Relaxed structures from a DFT study of CH2C(O)CHCC adsorbed on Co(0001)

They can include metastable forms and reference structures, such as a clean host or a free molecule. Learned potentials proposed many of the starting structures, and made any amorphous part.

A slab (C5Co64H3O, net moment 102.5 μB), relaxed in rev-vdW-DF2 with the first 32 atoms held:
73
Lattice="9.913 0 0 -4.9565 8.5849 0 0 0 22.5" pbc="T T F"
Co 0 1.431 6
Co 2.478 1.431 6
Co 4.957 1.431 6
Co 7.435 1.431 6
Co -1.239 3.577 6
Co 1.239 3.577 6
Co 3.717 3.577 6
Co 6.196 3.577 6
Co -2.478 5.723 6
Co 0 5.723 6
Co 2.478 5.723 6
Co 4.957 5.723 6
Co -3.717 7.87 6
Co -1.239 7.87 6
Co 1.239 7.87 6
Co 3.717 7.87 6
Co 1.239 0.715 8.001
Co 3.717 0.715 8.001
Co 6.196 0.715 8.001
Co 8.674 0.715 8.001
Co 0 2.862 8.001
Co 2.478 2.862 8.001
Co 4.957 2.862 8.001
Co 7.435 2.862 8.001
Co -1.239 5.008 8.001
Co 1.239 5.008 8.001
Co 3.717 5.008 8.001
Co 6.196 5.008 8.001
Co -2.478 7.154 8.001
Co 0 7.154 8.001
Co 2.478 7.154 8.001
Co 4.957 7.154 8.001
Co 4.959 1.425 10.03
Co 7.437 1.422 10.027
Co -1.233 3.569 10.027
Co 1.25 3.563 10.045
Co 3.71 3.568 10.025
Co 6.197 3.573 10.03
Co -2.483 5.728 10.026
Co 0.002 5.727 10.037
Co 2.496 5.731 10
Co 4.964 5.722 10.026
Co -1.229 7.856 10.044
Co 1.23 7.854 10.046
Co 3.722 7.874 10.033
Co 0.022 1.433 10.064
Co 2.464 1.427 10.062
Co -3.714 7.889 10.057
Co 3.725 5.006 11.945
Co 3.743 0.694 11.952
Co 6.193 0.697 11.967
Co 8.655 0.722 11.966
Co 7.398 2.837 11.952
Co -0.038 2.891 12.02
Co 2.543 2.867 12.029
Co 4.962 2.858 11.963
Co -1.323 4.978 11.995
Co 1.317 5.018 11.963
Co 6.188 5.003 11.964
Co -2.496 7.147 11.966
Co 4.944 7.135 11.965
Co 2.494 7.169 11.963
Co 1.235 0.679 12.122
Co -0.008 7.169 12.097
C -0.019 5.719 13.258
C 0.166 4.398 13.489
O 1.238 0.946 14.033
C 1.38 2.258 14
C 0.159 3.088 14.035
C 2.696 2.851 14.062
H 3.473 2.17 14.429
H 2.762 3.864 14.47
H -0.667 2.729 14.658

A slab (C5Co64H3O, net moment 103.1 μB), relaxed in rev-vdW-DF2 with the first 32 atoms held:
73
Lattice="9.913 0 0 -4.9565 8.5849 0 0 0 22.5" pbc="T T F"
Co 0 1.431 6
Co 2.478 1.431 6
Co 4.957 1.431 6
Co 7.435 1.431 6
Co -1.239 3.577 6
Co 1.239 3.577 6
Co 3.717 3.577 6
Co 6.196 3.577 6
Co -2.478 5.723 6
Co 0 5.723 6
Co 2.478 5.723 6
Co 4.957 5.723 6
Co -3.717 7.87 6
Co -1.239 7.87 6
Co 1.239 7.87 6
Co 3.717 7.87 6
Co 1.239 0.715 8.001
Co 3.717 0.715 8.001
Co 6.196 0.715 8.001
Co 8.674 0.715 8.001
Co 0 2.862 8.001
Co 2.478 2.862 8.001
Co 4.957 2.862 8.001
Co 7.435 2.862 8.001
Co -1.239 5.008 8.001
Co 1.239 5.008 8.001
Co 3.717 5.008 8.001
Co 6.196 5.008 8.001
Co -2.478 7.154 8.001
Co 0 7.154 8.001
Co 2.478 7.154 8.001
Co 4.957 7.154 8.001
Co -0.001 1.423 10.036
Co 2.485 1.433 10.024
Co 4.968 1.443 10.039
Co -1.236 3.567 10.028
Co 1.259 3.577 10.016
Co 3.741 3.578 10.031
Co -2.468 5.72 10.021
Co 0.012 5.718 10.011
Co 2.501 5.713 10.036
Co -3.715 7.867 10.024
Co -1.24 7.873 10.025
Co 1.24 7.882 10.015
Co 7.441 1.418 10.089
Co 6.207 3.566 10.052
Co 4.964 5.73 10.055
Co 3.722 7.878 10.055
Co 0.064 2.891 11.934
Co -1.231 5.016 11.949
Co -0.048 7.121 11.935
Co 1.279 0.732 11.958
Co 3.69 0.708 11.971
Co 4.962 2.841 12.018
Co 2.493 2.878 11.956
Co 7.489 2.909 12.019
Co 1.235 5.001 11.961
Co 6.221 5.007 11.965
Co -2.496 7.148 11.958
Co 2.379 7.134 11.971
Co 6.077 0.668 12.058
Co 8.79 0.759 12.107
Co 3.753 4.965 12.056
Co 4.977 7.227 12.075
C 3.772 6.303 13.279
O 7.905 1.813 13.626
C 3.438 7.594 13.565
C 6.861 0.99 13.887
C 5.522 1.52 13.932
C 2.189 8.156 13.991
H 5.453 2.598 14.166
H 4.759 0.921 14.441
H 1.5 7.534 14.573

A slab (C5Co64H3O, net moment 102.8 μB), relaxed in rev-vdW-DF2 with the first 32 atoms held:
73
Lattice="9.913 0 0 -4.9565 8.5849 0 0 0 22.5" pbc="T T F"
Co 0 1.431 6
Co 2.478 1.431 6
Co 4.957 1.431 6
Co 7.435 1.431 6
Co -1.239 3.577 6
Co 1.239 3.577 6
Co 3.717 3.577 6
Co 6.196 3.577 6
Co -2.478 5.723 6
Co 0 5.723 6
Co 2.478 5.723 6
Co 4.957 5.723 6
Co -3.717 7.87 6
Co -1.239 7.87 6
Co 1.239 7.87 6
Co 3.717 7.87 6
Co 1.239 0.715 8.001
Co 3.717 0.715 8.001
Co 6.196 0.715 8.001
Co 8.674 0.715 8.001
Co 0 2.862 8.001
Co 2.478 2.862 8.001
Co 4.957 2.862 8.001
Co 7.435 2.862 8.001
Co -1.239 5.008 8.001
Co 1.239 5.008 8.001
Co 3.717 5.008 8.001
Co 6.196 5.008 8.001
Co -2.478 7.154 8.001
Co 0 7.154 8.001
Co 2.478 7.154 8.001
Co 4.957 7.154 8.001
Co 0.011 1.436 10.031
Co 2.489 1.433 10.012
Co 4.956 1.428 10.027
Co 7.429 1.439 10.016
Co -1.228 3.563 10.029
Co 1.236 3.57 10.039
Co 6.195 3.582 10.02
Co -2.468 5.73 10.049
Co 0.013 5.725 10.024
Co 2.5 5.713 10.034
Co -1.258 7.865 10.046
Co 1.23 7.869 10.021
Co 3.714 7.87 10.015
Co 3.721 3.598 10.055
Co 4.951 5.717 10.073
Co -3.714 7.854 10.073
Co -1.166 4.978 11.945
Co 2.414 7.141 11.934
Co 1.342 0.692 12.013
Co 3.727 0.704 11.963
Co 6.188 0.714 11.957
Co 8.605 0.727 11.97
Co 4.963 2.845 11.956
Co 2.504 2.87 11.961
Co 7.429 2.865 11.951
Co 1.266 4.999 11.964
Co 6.285 4.98 11.99
Co -0.012 7.147 11.968
Co 4.842 7.187 12.016
Co 0.011 2.897 12.072
Co 3.742 4.984 12.127
Co -2.466 7.114 12.104
C 0.016 1.482 13.236
C 0.179 0.157 13.501
O -3.445 6.08 13.668
C 5.163 6.258 13.954
C 4.318 5.085 14.122
C 4.601 7.578 14.098
H 4.849 4.19 14.465
H 3.629 7.644 14.598
H 3.378 5.257 14.662

A slab (C5Co64H3O, net moment 103.1 μB), relaxed in rev-vdW-DF2 with the first 32 atoms held:
73
Lattice="9.913 0 0 -4.9565 8.5849 0 0 0 22.5" pbc="T T F"
Co 0 1.431 6
Co 2.478 1.431 6
Co 4.957 1.431 6
Co 7.435 1.431 6
Co -1.239 3.577 6
Co 1.239 3.577 6
Co 3.717 3.577 6
Co 6.196 3.577 6
Co -2.478 5.723 6
Co 0 5.723 6
Co 2.478 5.723 6
Co 4.957 5.723 6
Co -3.717 7.87 6
Co -1.239 7.87 6
Co 1.239 7.87 6
Co 3.717 7.87 6
Co 1.239 0.715 8.001
Co 3.717 0.715 8.001
Co 6.196 0.715 8.001
Co 8.674 0.715 8.001
Co 0 2.862 8.001
Co 2.478 2.862 8.001
Co 4.957 2.862 8.001
Co 7.435 2.862 8.001
Co -1.239 5.008 8.001
Co 1.239 5.008 8.001
Co 3.717 5.008 8.001
Co 6.196 5.008 8.001
Co -2.478 7.154 8.001
Co 0 7.154 8.001
Co 2.478 7.154 8.001
Co 4.957 7.154 8.001
Co -0.002 1.441 10.049
Co 2.479 1.439 10.031
Co -1.233 3.558 10.048
Co 3.729 3.566 10.028
Co -2.501 5.733 9.986
Co 0.015 5.711 10.008
Co 2.473 5.711 10.042
Co 4.956 5.711 10.043
Co -3.725 7.874 10.034
Co -1.266 7.883 9.986
Co 1.257 7.88 10.025
Co 3.719 7.867 10.027
Co 4.978 1.413 10.058
Co 7.428 1.433 10.081
Co 1.234 3.58 10.068
Co 6.217 3.569 10.074
Co -1.286 5.061 11.887
Co -0.063 7.181 11.886
Co 1.252 0.708 11.964
Co 3.7 0.736 11.962
Co 8.701 0.668 11.966
Co 4.985 2.838 11.977
Co 2.496 2.867 11.971
Co 3.742 4.971 11.963
Co 6.201 5.017 12.011
Co 2.549 7.11 12.022
Co 4.959 7.147 11.963
Co -2.488 7.162 11.967
Co 6.205 0.7 12.143
Co 0.029 2.821 12.067
Co 7.454 2.815 12.095
Co 1.242 5.008 12.077
C 1.209 7.75 13.274
C 0.785 6.484 13.512
O -1.057 3.316 13.701
C -0.904 4.658 13.81
C -2.101 5.48 13.779
C 0.47 5.192 14.008
H 6.9 4.948 14.114
H -2.012 6.488 14.211
H 1.099 4.694 14.757

A slab (C5Co64H3O, net moment 102.7 μB), relaxed in rev-vdW-DF2 with the first 32 atoms held:
73
Lattice="9.913 0 0 -4.9565 8.5849 0 0 0 22.5" pbc="T T F"
Co 0 1.431 6
Co 2.478 1.431 6
Co 4.957 1.431 6
Co 7.435 1.431 6
Co -1.239 3.577 6
Co 1.239 3.577 6
Co 3.717 3.577 6
Co 6.196 3.577 6
Co -2.478 5.723 6
Co 0 5.723 6
Co 2.478 5.723 6
Co 4.957 5.723 6
Co -3.717 7.87 6
Co -1.239 7.87 6
Co 1.239 7.87 6
Co 3.717 7.87 6
Co 1.239 0.715 8.001
Co 3.717 0.715 8.001
Co 6.196 0.715 8.001
Co 8.674 0.715 8.001
Co 0 2.862 8.001
Co 2.478 2.862 8.001
Co 4.957 2.862 8.001
Co 7.435 2.862 8.001
Co -1.239 5.008 8.001
Co 1.239 5.008 8.001
Co 3.717 5.008 8.001
Co 6.196 5.008 8.001
Co -2.478 7.154 8.001
Co 0 7.154 8.001
Co 2.478 7.154 8.001
Co 4.957 7.154 8.001
Co 0.004 1.417 10.042
Co 2.483 1.418 10.047
Co -1.246 3.553 10.039
Co 1.238 3.557 10.038
Co 3.724 3.558 10.031
Co -2.471 5.721 10.018
Co 0.002 5.711 10.025
Co 2.475 5.698 10.017
Co 4.956 5.712 10.018
Co 3.72 7.848 9.997
Co -3.716 7.874 10.034
Co -1.231 7.873 10.037
Co 1.25 7.861 10.009
Co 4.962 1.429 10.068
Co 7.427 1.429 10.078
Co 6.204 3.565 10.06
Co 6.204 5.075 11.944
Co 2.486 7.094 11.923
Co 6.13 0.61 12.043
Co 8.616 0.611 11.993
Co 3.719 0.703 12.018
Co -0.01 2.934 12.039
Co 2.498 2.869 11.967
Co 4.97 2.921 12.022
Co -1.249 5.038 11.959
Co 1.237 4.991 11.962
Co 3.715 5.009 11.955
Co -0.006 7.119 11.963
Co 4.96 7.138 11.954
Co -2.485 7.167 11.955
Co 1.276 0.695 12.057
Co 7.457 2.971 12.159
C 0.091 1.437 13.215
C 8.719 1.797 13.55
O 6.074 2.694 13.665
C 5.162 0.475 13.937
C 6.278 1.38 13.911
C 7.662 0.944 14.004
H 4.186 0.94 14.171
H 0.351 8.089 14.423
H 7.893 0.043 14.585
